Relaxed structures: Fm-3m Ag(111) on R-3m Ba3As2O8(0001)

4 cells of Ag(111) on 1 of Ba3As2O8(0001), with [01-1] along [1-210]; the film is strained by −0.4% and −0.4% in the plane and +0.4% along its normal. The learned potential PET-MAD placed the film on the substrate, for up to three pairs of terminations. DFT then relaxed up to 6 Å on each side of the interface, with the rest of the substrate held and the rest of the film rigid, and the same atoms of each slab alone.

The interface (Ag20As6Ba9O24), relaxed in r2SCAN+rVV10:
59
Lattice="5.7519 0 0 -2.8759 4.9813 0 0 0 44.8" pbc="T T F"
Ba -2.872 4.979 6.659
O 2.861 0.076 7.087
O 4.256 2.444 7.094
O 1.511 2.469 7.097
As 2.876 1.66 7.687
O 2.876 4.978 9.116
Ba 0.002 3.325 9.174
O 2.876 1.651 9.383
As 0 0 10.808
O 0 1.603 11.365
O -1.488 4.18 11.365
O 1.488 4.18 11.365
Ba 2.876 1.66 11.933
Ba 0 3.321 13.579
O 1.388 0.801 14.148
O 4.364 0.801 14.148
O 2.876 3.378 14.148
As 0 0 14.727
O 0 3.321 16.158
Ba 2.876 1.66 16.29
O 0 0 16.422
As 0 3.321 17.853
O -1.388 2.519 18.432
O 1.388 2.519 18.432
O 0 4.924 18.432
Ba 0 0 19.001
Ba 2.876 1.66 20.647
O 0 1.72 21.183
O -1.39 4.124 21.209
O 1.388 4.124 21.201
As 0.001 3.318 21.74
O 2.892 1.619 23.253
Ba -0.009 0.027 23.405
O 0.011 3.288 23.426
As 2.875 1.661 24.948
O 1.495 0.875 25.541
O 2.873 3.26 25.509
O 4.249 0.874 25.56
Ba -0.003 3.329 25.872
Ag 4.302 0.843 28.64
Ag 1.42 0.842 28.653
Ag 2.862 3.339 28.662
Ag -0.014 3.334 28.959
Ag 2.869 1.668 31.039
Ag -0.008 1.641 31.12
Ag -1.468 4.173 31.126
Ag 1.454 4.175 31.121
Ag -1.414 2.481 33.447
Ag 1.462 2.481 33.447
Ag -2.852 4.972 33.447
Ag 0.024 4.972 33.447
Ag 1.466 0.82 35.806
Ag 4.342 0.82 35.806
Ag 0.028 3.311 35.806
Ag 2.904 3.311 35.806
Ag 0.026 1.652 38.175
Ag 2.902 1.652 38.175
Ag -1.412 4.142 38.175
Ag 1.464 4.142 38.175

The strained slab of Fm-3m Ag(111) alone (Ag20), relaxed in r2SCAN+rVV10:
20
Lattice="5.7519 0 0 -2.8759 4.9813 0 0 0 23.04" pbc="T T F"
Ag 1.432 0.839 6.795
Ag 4.311 0.84 6.795
Ag -0.005 3.332 6.796
Ag 2.873 3.332 6.795
Ag -0.004 1.67 9.164
Ag 2.871 1.669 9.159
Ag -1.444 4.159 9.165
Ag 1.433 4.159 9.164
Ag -0.004 0.008 11.518
Ag 2.872 0.008 11.518
Ag -1.442 2.499 11.518
Ag 1.434 2.499 11.518
Ag 1.438 0.838 13.877
Ag 4.314 0.838 13.877
Ag 0 3.328 13.877
Ag 2.876 3.328 13.877
Ag -0.002 1.669 16.245
Ag 2.873 1.669 16.245
Ag -1.44 4.16 16.245
Ag 1.436 4.16 16.245
